Relaxed structures: amorphous As26Ge13Se35S26

A learned potential made each cell by melting and quenching, and DFT then relaxed it at 0 K.

A cell of the glass, with its volume free (26 As, 13 Ge, 26 S and 35 Se atoms), relaxed in r2SCAN+rVV10:
100
Lattice="14.0671 0 0 0 14.0671 0 0 0 14.0671" pbc="T T T"
S 8.99 11.045 0.127
Se 0.651 2.121 0.222
S 3.279 11.313 0.417
As 12.362 2.708 0.514
Se 6.464 6.448 0.573
As 5.015 8.362 0.618
Ge 6.809 10.946 0.633
As 4.842 4.669 0.713
Ge 10.146 12.824 0.908
As 1.422 10.211 1.076
S 6.148 12.98 1.282
Se 10.792 5.777 1.608
Se 2.834 5.558 1.719
Se 12.892 4.744 1.778
As 11.263 9.575 1.816
S 11.737 11.802 2.108
Ge 4.112 12.544 2.11
Se 9.234 0.486 2.228
S 6.045 9.622 2.239
Se 3.268 0.659 2.338
Se 2.379 8.833 2.862
Se 8.262 7.669 3.2
Se 13.044 8.845 3.318
Se 0.639 12.346 3.432
Ge 9.684 5.853 3.733
As 9.559 9.593 3.672
S 0.46 1.707 3.837
As 8.436 13.016 3.944
Se 8.338 3.939 4.145
As 3.07 5.635 4.148
Ge 2.208 10.747 4.239
S 4.194 11.78 4.229
As 1.998 0.101 4.291
Se 5.349 6.42 4.441
S 6.687 0.115 4.753
Se 3.429 3.392 4.845
Ge 11.374 8.516 4.967
Se 13.735 4.519 5.312
As 11.049 1.289 5.397
S 10.967 6.366 5.487
As 6.433 4.571 5.575
Se 10.144 13.146 5.644
As 1.228 2.76 5.709
S 1.722 10.183 6.346
As 13.703 11.007 6.406
S 12.884 0.742 6.647
Se 7.973 9.521 6.569
As 7.039 1.305 6.682
S 1.891 6.814 7.029
S 7.607 5.703 7.148
Se 12.304 9.13 7.089
S 10.214 2.407 7.229
S 4.842 1.106 7.256
As 13.931 5.861 7.329
S 4.75 11.527 7.495
Se 4.673 8.221 8.02
Ge 6.284 9.988 8.071
As 12.24 2.218 8.232
S 4.333 4.68 8.448
Se 7.767 13.743 8.361
Ge 5.93 6.273 8.529
Ge 5.441 13.393 8.479
S 1.404 13.31 8.572
As 9.473 9.84 8.715
As 13.888 11.728 8.806
S 0.794 4.509 8.919
As 11.568 12.614 8.952
As 2.554 6.016 9.055
Se 10.117 7.483 9.284
S 0.167 8.269 9.769
Se 9.313 4.084 9.965
Se 7.552 10.509 10.016
Se 12.26 0.602 10.073
Ge 2.56 12.737 10.446
Se 2.677 10.392 10.51
S 4.636 13.508 10.56
S 2.335 2.476 10.714
Se 11.095 11.119 10.678
S 6.035 2.726 10.775
Se 6.646 6.643 10.76
As 12.907 6.769 10.914
As 0.323 10.15 10.967
As 8.977 6.251 11.051
As 9.63 0.275 11.449
As 0.599 1.575 11.928
Ge 9.756 2.78 11.94
Ge 4.127 2.92 11.937
Se 0.585 5.765 12.313
Se 11.887 3.695 12.426
Se 1.467 13.433 12.438
S 7.672 13.834 12.469
Ge 6.755 1.767 12.68
S 3.852 4.972 12.761
Se 12.122 8.104 12.76
Se 6.091 9.631 12.888
Se 11.309 13.861 13.182
S 1.632 8.746 13.408
Se 4.643 1.404 13.678
Se 8.281 3.241 13.75
As 14.029 7.277 14.061

A cell of the glass, with its volume free (26 As, 13 Ge, 26 S and 35 Se atoms), relaxed in r2SCAN+rVV10:
100
Lattice="14.3153 0 0 0 14.3153 0 0 0 14.3153" pbc="T T T"
Se 4.861 10.375 0.15
S 8.652 3.072 0.171
Se 5.27 1.308 0.473
As 8.62 13.62 0.779
Se 2.284 3.135 0.853
Se 7.771 8.224 0.857
Se 5.516 5.096 1.036
Se 12.658 11.746 1.147
As 7.042 10.52 1.255
Ge 0.11 10.265 1.581
Ge 7.36 3.866 1.811
Ge 3.623 9.907 2.089
S 1.963 11.414 2.077
Se 2.768 7.688 2.204
As 9.692 8.323 2.329
Se 6.947 13.365 2.529
As 2.824 1.644 2.661
As 0.831 0.098 2.84
Se 9.892 10.651 2.819
S 8.579 5.184 3.154
S 6.836 2.315 3.335
S 13.746 9.116 3.354
As 9.955 0.922 3.492
Se 13.474 1.581 3.704
S 5.075 10.423 3.712
Ge 1.339 8.137 4.032
Se 11.968 14.097 4.139
As 8.557 13.258 4.348
Se 2.276 3.206 4.41
As 8.67 9.276 4.383
Ge 8.06 3.603 4.701
Se 1.888 13.625 4.924
S 0.565 6.294 5.04
As 11.252 6.96 5.147
Se 9.998 2.421 5.389
Ge 4.369 9.283 5.513
Se 4.715 6.96 5.593
S 2.152 9.597 5.551
As 5.07 13.739 5.616
As 7.106 6.682 5.872
S 10.361 8.892 5.87
Ge 2.293 1.402 5.951
Se 7.396 0.074 6.118
As 13.429 7.766 6.068
Se 6.662 4.363 6.435
Se 10.239 5.455 6.723
S 4.372 1.216 6.814
Se 5.592 10.473 7.198
Se 14 10.815 7.271
S 4.474 12.357 7.352
Se 0.621 1.574 7.587
As 10.41 13.733 7.705
As 0.414 3.993 7.803
Se 2.733 4.627 7.865
S 7.315 7.68 7.871
S 13.442 7.195 8.22
As 9.008 11.661 8.303
As 9.41 6.919 8.499
Ge 0.316 9.063 8.772
Se 9.399 1.199 8.914
Se 2.577 8.541 9.093
Ge 12.56 11.26 9.091
Se 12.308 13.591 9.167
S 10.551 10.323 9.276
Se 8.692 4.825 9.406
As 2.63 0.037 9.793
Se 0.255 3.964 10.218
Se 7.744 12.338 10.206
As 2.66 4.239 10.257
Se 3.701 2.081 10.65
S 13.757 10.069 10.598
S 0.67 0.061 10.833
Ge 8.8 0.036 10.882
Se 5.685 5.834 10.991
S 5.202 9.382 11.011
Se 10.809 3.301 11.236
As 2.964 9.459 11.325
S 8.624 7.784 11.439
S 12.293 6.728 11.505
Se 3.897 13.124 11.547
As 7.999 5.586 11.601
S 7.185 1.317 11.719
As 11.995 1.333 11.924
As 5.312 7.665 12.527
S 10.383 14.077 12.475
S 3.058 7.539 12.604
Ge 10.557 7.627 12.616
As 1.492 1.036 12.726
Ge 11.778 4.894 12.72
As 12.716 10.685 13.241
S 2.637 13.472 13.351
S 10.698 9.634 13.532
Se 7.885 11.817 13.677
S 13.496 3.935 13.793
Ge 7.488 1.224 13.936
Se 0.103 9.069 13.86
As 4.411 3.392 13.981
S 10.357 5.963 14.112
Se 14.068 0.283 14.269
As 12.377 1.997 14.288

A cell of the glass, with its volume free (26 As, 13 Ge, 26 S and 35 Se atoms), relaxed in r2SCAN+rVV10:
100
Lattice="14.2335 0 0 0 14.2335 0 0 0 14.2335" pbc="T T T"
Se 2.589 12.228 0.115
Se 7.146 7.381 0.524
Se 12.004 11.613 0.61
As 11.034 3.86 0.687
Se 14.163 7.9 0.721
As 10.811 13.692 0.707
Se 0.316 0.953 1.005
S 7.579 1.266 0.981
As 10.019 10.25 0.996
Ge 1.273 6.002 1.187
Ge 5.96 2.783 1.375
S 4.072 1.615 1.654
S 3.111 7.206 1.679
As 1.831 9.101 1.651
Se 9.069 4.715 1.818
As 12.627 0.369 2.208
S 11.66 2.443 2.631
Ge 7.866 0.297 2.949
S 0.255 4.861 2.918
Se 9.771 13.127 2.859
S 12.653 5.704 2.988
Se 6.096 4.162 3.306
Se 11.365 8.686 3.417
Se 6.031 13.155 3.53
As 3.705 4.606 3.678
As 4.638 0.932 3.81
As 5.673 7.569 3.792
Se 14.015 11.384 3.913
As 1.507 1.943 4.038
Se 2.588 13.972 4.153
S 8.3 1.978 4.395
S 0.613 7.824 4.548
As 11.724 10.76 4.611
As 10.509 1.84 4.719
S 7.728 7.246 4.809
As 12.676 7.181 4.783
Se 5.23 9.619 5.031
S 8.699 10.697 5.016
Se 4.226 6.32 5.25
Se 3.066 3.157 5.477
Se 10.603 4.138 5.555
Ge 0.295 9.795 5.575
Se 13.957 1.744 5.662
Ge 7.358 9.138 5.897
As 8.345 12.608 6.209
Se 12.451 9.791 6.736
As 0.287 13.874 6.677
Se 2.133 10.47 6.852
Se 6.178 12.255 7.275
Se 1.538 6.701 7.592
Se 12.383 13.217 7.608
S 9.451 1.338 7.679
Ge 10.361 3.39 7.78
S 3.25 0.031 8.132
Se 7.684 8.751 8.229
Se 9.564 12.026 8.238
S 4.367 8.825 8.545
S 12.341 2.776 8.689
Se 5.429 5.244 8.75
As 2.11 8.817 8.669
Ge 11.34 0.767 8.796
Ge 7.495 11.055 8.844
As 1.157 0.273 8.9
S 9.272 4.866 9
Se 2.299 3.38 9.344
As 13.009 7.649 9.565
As 0.652 12.109 9.601
Se 5.789 1.945 9.73
Ge 1.553 5.577 9.69
Ge 4.729 7.137 9.965
As 4.491 14.156 10.058
S 10.86 7.674 10.29
As 4.45 3.804 10.422
S 2.713 11.599 10.513
Se 13.623 5.58 10.654
S 6.889 11.5 10.93
As 8.805 3.693 10.958
Se 10.794 0.453 11.068
S 2.84 6.77 11.138
Se 13.73 9.338 11.196
S 10.378 11.186 11.289
S 6.338 7.612 11.426
As 11.162 2.81 11.56
S 3.074 0.715 11.657
Ge 11.447 9.285 11.719
Se 14.002 12.89 11.739
S 14.102 2.292 11.914
As 8.423 10.211 12.024
Ge 2.082 12.983 12.171
S 9.265 5.448 12.348
As 5.176 7.493 13.401
S 10.17 2.299 13.588
S 6.076 3.898 13.649
As 2.59 9.925 13.641
Se 10.661 8.424 13.809
As 13.996 3.044 13.86
Se 1.901 4.326 13.917
Ge 7.849 5.229 14.089
Se 4.951 9.799 14.067
Se 8.206 11.409 14.094

A cell of the glass, with its volume free (26 As, 13 Ge, 26 S and 35 Se atoms), relaxed in r2SCAN+rVV10:
100
Lattice="14.1826 0 0 0 14.1826 0 0 0 14.1826" pbc="T T T"
As 9.096 6.454 0.022
Ge 9.175 9.872 0.269
S 11.969 0.719 0.526
As 5.946 2.516 0.65
S 13.218 5.694 0.627
Se 11.218 8.795 0.814
As 12.854 3.351 0.977
Se 10.442 3.793 1.235
Se 5.411 0.078 1.292
As 9.457 1.585 1.359
Ge 3.081 13.327 1.43
Se 3.471 11.099 1.464
S 13.559 11.676 1.478
Se 4.131 3.781 1.593
As 6.638 8.332 1.646
S 7.814 10.26 2.017
S 0.692 8.367 2.143
Ge 12.275 13.428 2.082
Se 8.198 6.624 2.292
Ge 11.845 10.521 2.319
Se 7.411 2.803 2.494
S 10.382 12.21 2.502
As 13.696 6.383 2.708
S 1.318 5.011 3.036
Se 3.397 8.107 3.002
Se 1.962 0.382 3.109
As 6.215 0.039 3.738
As 11.884 3.07 4.003
Se 5.645 8.106 4.037
Se 12.999 0.005 4.229
As 5.782 5.58 4.233
Ge 0.252 9.207 4.197
S 1.373 11.108 4.308
Ge 2.349 6.454 4.391
Se 12.115 9.55 4.458
S 4.924 12.479 4.486
Se 11.027 5.261 4.628
S 9.992 1.952 4.742
Ge 3.359 14.005 4.931
Se 4.947 1.636 4.997
As 10.797 14.064 5.212
S 13.175 3.039 5.847
Se 3.942 5.478 5.806
Se 0.704 7.483 5.759
Se 7.431 5.22 5.938
Ge 1.711 11.326 6.494
S 2.01 13.572 6.651
As 11.505 4.27 6.801
S 9.106 7.867 7.066
Se 3.49 9.903 7.071
S 10.432 11.102 7.162
S 11.713 0.191 7.298
As 6.974 7.12 7.383
Se 8.112 14.032 7.824
Se 12.751 5.973 7.946
Se 14.053 10.916 7.942
S 6.856 10.411 7.981
Ge 8.977 9.789 8.204
Ge 10.218 13.053 8.254
Se 0.056 2.284 8.579
As 3.198 2.833 8.553
Se 4.588 13.119 8.722
Ge 6.793 12.431 8.963
As 0.672 8.915 9.053
As 3.719 5.171 9.237
As 9.102 4.815 9.274
S 5.264 2.379 9.38
As 2.82 10.15 9.422
As 12.141 2.791 9.591
Se 7.165 6.229 9.627
As 12.667 5.164 10.213
S 4.223 8.494 10.189
Se 1.811 14.147 10.291
As 1.624 2.36 10.433
Se 8.521 2.735 10.371
S 1.886 5.703 10.444
Se 9.654 9.382 10.446
S 10.85 12.994 10.392
As 5.234 4.047 10.935
Se 10.474 5.868 10.949
As 4.068 13.793 11.026
S 7.247 12.34 11.143
As 13.81 9.56 11.283
Ge 9.335 11.576 11.254
S 0.191 11.702 11.504
Ge 2.89 7.362 11.566
Se 12.382 1.708 11.74
Se 3.952 11.611 12.056
S 3.837 2.866 12.361
As 9.402 3.342 12.539
Se 1.203 8.42 12.813
Se 13.617 3.378 12.856
Se 7.578 4.944 13.12
Se 4.4 6.384 13.131
As 1.828 11.549 13.234
S 7.984 8.307 13.337
S 8.612 1.395 13.427
S 9.712 11.797 13.442
As 2.991 4.461 13.732
Se 1.708 13.936 13.793

A cell of the glass, with its volume free (26 As, 13 Ge, 26 S and 35 Se atoms), relaxed in r2SCAN+rVV10:
100
Lattice="14.1678 0 0 0 14.1678 0 0 0 14.1678" pbc="T T T"
Se 1.875 7.755 0.056
Ge 5.951 8.582 0.33
Ge 8.201 11.198 0.331
Se 12.008 4.018 0.434
Se 4.708 13.478 0.38
S 10.165 10.173 0.576
Se 1.429 0.786 0.683
Ge 9.364 8.086 0.82
Se 8.259 4.585 0.858
Ge 13.362 14.149 0.893
As 10.895 1.921 0.997
S 4.208 9.777 1.05
S 13.18 11.934 1.074
Se 0.907 4.591 1.691
Se 4.212 3.127 1.83
Ge 10.368 5.002 1.818
Ge 5.192 11.635 1.804
S 7.417 8.009 1.921
Se 10.912 7.243 2.382
S 7.315 11.432 2.378
S 12.349 1.072 2.546
S 7.312 1.644 2.684
S 1.227 9.861 2.776
As 7.651 3.814 3.11
Ge 13.959 11.542 3.138
As 2.827 4.559 3.211
As 5.141 1.504 3.388
S 4.051 12.212 3.613
As 13.809 4.175 3.655
Se 10.015 3.672 3.757
As 10.419 12.151 3.817
Se 0.838 13.518 3.916
Se 4.345 8.453 4.042
Ge 2.93 10.346 4.134
Se 13.963 6.486 4.561
S 10.262 0.042 4.735
Se 12.33 10.881 4.687
Se 1.553 3.158 4.761
S 5.099 2.875 5.194
Se 6.584 13.588 5.506
Se 9.11 11.174 5.592
As 6.274 6.458 6.084
S 2.113 10.704 6.184
As 1.088 12.767 6.195
As 4.101 7.702 6.311
Se 2.868 0.227 6.37
As 8.875 13.526 6.398
Ge 6.458 1.584 6.472
Se 10.319 6.059 6.544
Se 8.55 2.462 6.72
As 14.009 5.802 6.82
Se 11.953 4.391 6.85
As 7.291 8.461 7.368
Se 5.099 9.466 7.627
S 13.221 7.742 7.712
S 5.681 5.22 7.847
S 11.453 12.761 7.964
As 4.323 13.385 8.019
S 13.366 1.312 8.184
As 11.037 7.588 8.244
Se 5.366 1.287 8.592
Se 7.975 11.486 8.643
As 7.65 5.274 8.97
As 2.273 6.244 9.149
As 10.356 11.086 9.07
As 12.642 3.164 9.195
Se 2.823 3.866 9.204
As 10.507 1.972 9.431
S 7.665 7.547 9.369
As 12.121 0.006 9.614
As 2.455 13.567 9.698
Se 10.978 6.048 10.111
As 8.248 13.363 10.15
S 2.946 11.524 10.503
S 0.574 5.975 10.632
Se 3.889 7.385 10.59
As 7.507 2.455 11.028
Se 6.646 4.692 11.081
Ge 1.584 4.057 11.197
Se 10.086 12.142 11.247
S 6.335 12.919 11.246
Se 3.361 0.882 11.416
Se 0.134 9.723 11.414
Se 9.878 2.692 11.618
S 14.161 2.581 11.801
As 11.086 7.816 11.786
S 0.123 13.134 11.843
As 1.579 11.432 12.325
Ge 1.264 0.807 12.498
Ge 3.301 6.587 12.72
S 2.951 4.366 12.936
Se 9.195 6.858 12.945
Se 6.925 10.017 12.871
S 12.731 6.933 13.062
Se 6.571 2.107 13.205
Ge 6.615 13.922 13.23
Se 11.881 0.597 13.349
As 13.959 8.765 13.599
S 5.221 6.561 13.927
S 8.65 13.313 13.93

A cell of the glass, with its volume free (26 As, 13 Ge, 26 S and 35 Se atoms), relaxed in r2SCAN+rVV10:
100
Lattice="14.2522 0 0 0 14.2522 0 0 0 14.2522" pbc="T T T"
As 7.802 5.503 0.001
Ge 1.631 4.584 0.538
S 0.111 11.207 0.561
S 4.616 13.574 0.584
As 6.913 13.636 0.745
Se 10.905 11.174 0.798
As 13.207 13.064 1.193
Se 1.317 14.209 1.196
S 1.114 6.652 1.301
Se 9.925 2.083 1.358
As 2.156 11.93 1.408
As 12.239 9.434 2.054
S 1.358 3.116 2.203
Se 7.984 5.524 2.407
Se 3.888 9.085 2.383
As 13.436 3.586 2.582
Se 10.668 7.782 2.707
Ge 8.466 3.288 2.865
As 6.264 9.372 2.96
Se 6.48 2.094 3.353
Ge 10.822 1.605 3.5
Ge 1.092 6.491 3.541
S 13.047 1.605 3.654
Se 1.871 12.152 3.787
S 0.366 8.592 3.942
Se 12.174 10.965 3.984
Se 5.813 11.47 4.149
Ge 3.612 10.6 4.199
Se 9.935 13.789 4.162
Se 3.243 6.166 4.366
Se 13.791 4.974 4.549
S 9.868 3.284 4.633
S 6.091 7.932 4.694
S 8.854 10.188 4.783
As 11.402 7.553 4.996
As 7.28 1.292 5.513
Se 5.094 0.251 5.679
S 3.282 2.934 5.71
Se 9.369 6.518 5.69
As 10.908 9.933 5.705
Ge 7.936 8.445 5.852
Ge 1.015 9.216 6.019
S 3.218 9.619 6.161
As 2.451 4.981 6.295
As 10.851 13.607 6.443
Se 14.083 11.208 6.521
S 7.001 3.11 6.86
S 0.026 1.436 7.167
Ge 4.823 3.232 7.271
S 2.607 13.512 7.332
S 10.346 1.342 7.513
Se 8.934 12.476 7.452
Se 12.249 4.589 7.584
Se 4.442 5.539 7.652
Se 0.564 7.727 7.795
As 4.726 14.114 8.039
Se 7.498 8.824 8.093
Ge 13.657 3.053 8.578
As 1.072 11.198 8.611
As 1.354 0.474 8.75
As 8.175 6.381 8.776
Ge 9.259 0.04 8.956
S 4.307 1.89 8.996
Se 10.355 7.257 9.254
As 13.85 9.34 9.44
S 0.025 12.977 9.521
S 9.225 4.031 9.56
Se 1.291 4.116 9.665
As 11.134 4.993 9.814
S 7.429 0.887 9.88
S 4.315 8.782 9.985
As 11.008 11.555 10.069
As 3.319 6.77 10.424
Se 12.794 1.988 10.578
S 10.525 13.675 10.696
Se 7.158 6.949 10.966
As 2.911 10.208 10.975
As 5.371 5.365 11.101
Se 5.018 12.921 11.144
Se 0.926 8.843 11.387
Se 9.398 10.305 11.459
As 7.389 13.522 11.504
Ge 0.435 2.998 11.565
S 12.677 11.331 11.607
S 1.97 1.464 12.182
As 9.806 7.194 12.465
S 2.797 6.932 12.66
Ge 11.279 10.176 12.896
As 0.944 13.902 12.97
S 7.371 0.746 13.217
Se 14.025 4.456 13.291
Se 12.01 7.99 13.301
Se 3.627 10.009 13.31
Ge 4.971 11.946 13.295
Se 12.878 0.161 13.425
Se 10.042 4.996 13.443
As 4.743 6.094 13.437
S 7.07 11.562 14.025
Se 3.829 3.954 14.179
Se 8.125 7.884 14.204
